Relaxed point defects in InGaSe2 (I4/mcm)

Each is one defect in a periodic cell, named by the atoms that it adds and removes. Nearby atoms may have rearranged, and its site needn't be the most stable one. Unless it was free, the lattice is the bulk crystal's, which may come from another functional.

One Ga vacancy (Ga11In12Se24, charge -3), relaxed in r2SCAN+rVV10:
47
Lattice="4.0078 4.0078 9.4447 -4.0078 -4.0078 9.4447 8.0156 -8.0156 0" pbc="T T T"
In 4.62 -3.996 1.542
In 8.093 -7.366 1.655
Se 5.243 -6.696 3.144
Se 2.77 -1.357 3.165
In -0.09 -0.243 4.639
Ga 4.009 0.005 4.739
Ga 4.011 -8.015 4.785
In 4.035 -3.764 4.769
Se 6.787 -5.342 6.151
Se 5.328 -9.312 6.345
Se 2.686 -6.725 6.344
Se 1.234 -2.649 6.29
Se 5.345 -1.261 6.327
Se 2.66 1.257 6.328
Ga 8.015 -4.007 7.749
In 8.082 -7.854 7.938
In 4.248 -4.197 7.858
Ga 0.001 -4.007 7.85
Ga 4.001 -0.005 7.931
Ga 4.009 -8.016 8.007
Se 2.669 -9.464 9.323
Se 5.352 -6.567 9.319
Se 1.33 -5.286 9.444
Se 9.349 -5.274 9.358
Se -1.32 -2.721 9.445
Se 6.679 -2.745 9.36
Se 2.753 -1.357 9.475
Se 5.265 1.346 9.47
In 7.467 -8.024 10.99
Ga 0.006 -4.003 11.037
Ga 8.02 -4.004 10.966
Ga 4.011 -0.006 11.027
In 3.954 -4.62 11.093
Se 6.792 -5.328 12.588
Se 1.239 -2.639 12.612
Se 5.372 -1.281 12.62
Se 2.647 1.276 12.614
Se 5.496 -9.371 12.661
Se 2.532 -6.643 12.661
Ga 4.008 -8.013 13.943
In 4.096 -3.786 14.111
Ga 4.003 -0.005 14.15
In -0.062 -0.233 14.258
Se 5.237 -6.68 15.598
Se 2.767 -1.359 15.743
In 7.779 -7.862 17.353
In 3.878 -4.154 17.424

One Ga vacancy (Ga11In12Se24, charge -2, atomic moments summing to 0.6 μB), relaxed in r2SCAN+rVV10:
47
Lattice="4.0078 4.0078 9.4447 -4.0078 -4.0078 9.4447 8.0156 -8.0156 0" pbc="T T T"
In 4.686 -3.993 1.463
In 8.119 -7.156 1.698
Se 5.226 -6.657 3.116
Se 2.767 -1.363 3.181
In -0.127 -0.325 4.591
Ga 4.01 0.009 4.75
Ga 4.012 -8.01 4.768
In 3.969 -3.799 4.793
Se 6.798 -5.355 6.16
Se 5.334 -9.303 6.324
Se 2.686 -6.732 6.333
Se 1.235 -2.654 6.299
Se 5.342 -1.263 6.339
Se 2.661 1.262 6.341
Ga 8.016 -4.006 7.752
In 8.153 -7.875 7.851
In 4.307 -4.108 7.887
Ga -0.002 -4.006 7.864
Ga 3.996 -0.008 7.935
Ga 4.012 -8.02 7.981
Se 2.68 -9.467 9.338
Se 5.344 -6.575 9.336
Se 9.352 -5.28 9.362
Se 6.67 -2.743 9.361
Se 1.339 -5.277 9.461
Se -1.334 -2.728 9.465
Se 2.748 -1.372 9.478
Se 5.257 1.363 9.474
In 7.41 -8.023 10.906
Ga 8.019 -4.001 10.953
Ga 4.005 -0.01 11.023
In 3.928 -4.811 11.131
Ga 0.008 -4 11.061
Se 6.807 -5.355 12.564
Se 1.244 -2.63 12.63
Se 5.388 -1.262 12.621
Se 2.622 1.252 12.617
Se 5.551 -9.311 12.68
Se 2.481 -6.692 12.681
Ga 4.012 -8.008 13.978
In 4.133 -3.727 14.094
Ga 4.002 -0.008 14.156
In 0.014 -0.175 14.287
Se 5.231 -6.667 15.611
Se 2.761 -1.355 15.754
In 7.733 -7.994 17.398
In 3.805 -4.134 17.355

One In vacancy (Ga12In11Se24, charge -1), relaxed in r2SCAN+rVV10:
47
Lattice="4.0078 4.0078 9.4447 -4.0078 -4.0078 9.4447 8.0156 -8.0156 0" pbc="T T T"
In 4.021 -4.001 1.59
Se 5.331 -6.67 3.14
Se 2.691 -1.346 3.137
In 0.003 0.002 4.283
Ga 4.032 -8.002 4.701
Ga 3.988 -0.015 4.7
In 3.998 -4.016 4.759
Se 5.348 -9.288 6.288
Se 2.659 -6.725 6.274
Se 6.765 -5.349 6.296
Se 1.254 -2.669 6.293
Se 5.36 -1.29 6.274
Se 2.673 1.273 6.287
In 0.002 -0.001 7.703
Ga 3.991 -8.031 7.861
Ga -0.012 -4.007 7.863
In 4.017 -4.008 7.863
Ga 8.034 -4.011 7.863
Ga 4.03 0.018 7.862
Se 2.744 -9.396 9.434
Se 5.235 -6.671 9.437
Se 1.327 -5.307 9.443
Se 9.408 -5.266 9.422
Se -1.384 -2.751 9.422
Se 6.696 -2.71 9.443
Se 2.788 -1.343 9.439
Se 5.277 1.382 9.433
Ga 3.993 -8.047 11.005
Ga -0.054 -4.021 11.003
Ga 8.081 -3.995 11.004
In 0.009 0.003 11.009
Ga 4.03 0.034 11.006
In 4.014 -4.005 11.072
Se 5.329 -9.323 12.567
Se 2.654 -6.726 12.576
Se 6.797 -5.34 12.561
Se 1.227 -2.677 12.563
Se 5.369 -1.289 12.577
Se 2.691 1.31 12.565
Ga 4.011 -8.028 14.142
Ga 4.007 0.012 14.14
In 4.007 -4.009 14.166
In 0 -0.004 14.521
Se 5.255 -6.662 15.708
Se 2.765 -1.353 15.708
In 4.005 -4.01 17.374
In 0.004 0.003 17.714

Se in place of one Ga atom (Ga11In12Se25, charge +1), loosely relaxed in r2SCAN+rVV10:
48
Lattice="4.0078 4.0078 9.4447 -4.0078 -4.0078 9.4447 8.0156 -8.0156 0" pbc="T T T"
In 3.938 -3.969 1.582
In 0.101 -0.123 1.701
Se 5.275 -6.654 3.136
Se 2.765 -1.349 3.118
In 7.983 -7.979 4.791
In 4.049 -4.093 4.771
Ga 7.993 -4.022 4.793
Se 5.362 -9.334 6.213
Se 2.63 -6.731 6.216
Se 1.253 -2.665 6.278
Se 5.343 -1.295 6.292
Se 2.674 1.297 6.291
Se 6.747 -5.386 6.371
Ga 4.017 -8.011 7.697
In 4.004 -3.917 7.841
Ga 0.002 -4.011 7.86
Ga 8.015 -4.013 7.909
In -0.01 -0.025 7.945
Ga 4.014 0.008 7.861
Se 5.298 -6.612 9.224
Se 2.808 -9.363 9.35
Se 1.365 -5.294 9.43
Se -1.351 -2.712 9.428
Se 2.749 -1.344 9.439
Se 5.291 1.349 9.441
Se 9.383 -5.296 9.459
Se 6.663 -2.705 9.458
Se 4.059 -7.952 10.901
Ga 0.009 -4.001 10.987
Ga 8.019 -4.005 11.018
In 0.133 -0.004 11.047
Ga 4.02 0.004 11.018
In 3.929 -3.863 11.118
Se 6.741 -5.383 12.554
Se 1.251 -2.65 12.572
Se 5.352 -1.302 12.577
Se 2.664 1.293 12.57
Se 5.374 -9.38 12.789
Se 2.562 -6.704 12.801
Ga 8.004 -4.022 14.099
In 7.936 -7.986 14.225
In 4.015 -4.076 14.199
Ga 0 -4.007 14.151
Ga 3.999 -0.01 14.164
Se 2.743 -1.353 15.736
Se 5.259 -6.653 15.796
In 0.03 -0.08 17.314
In 3.99 -4.015 17.363
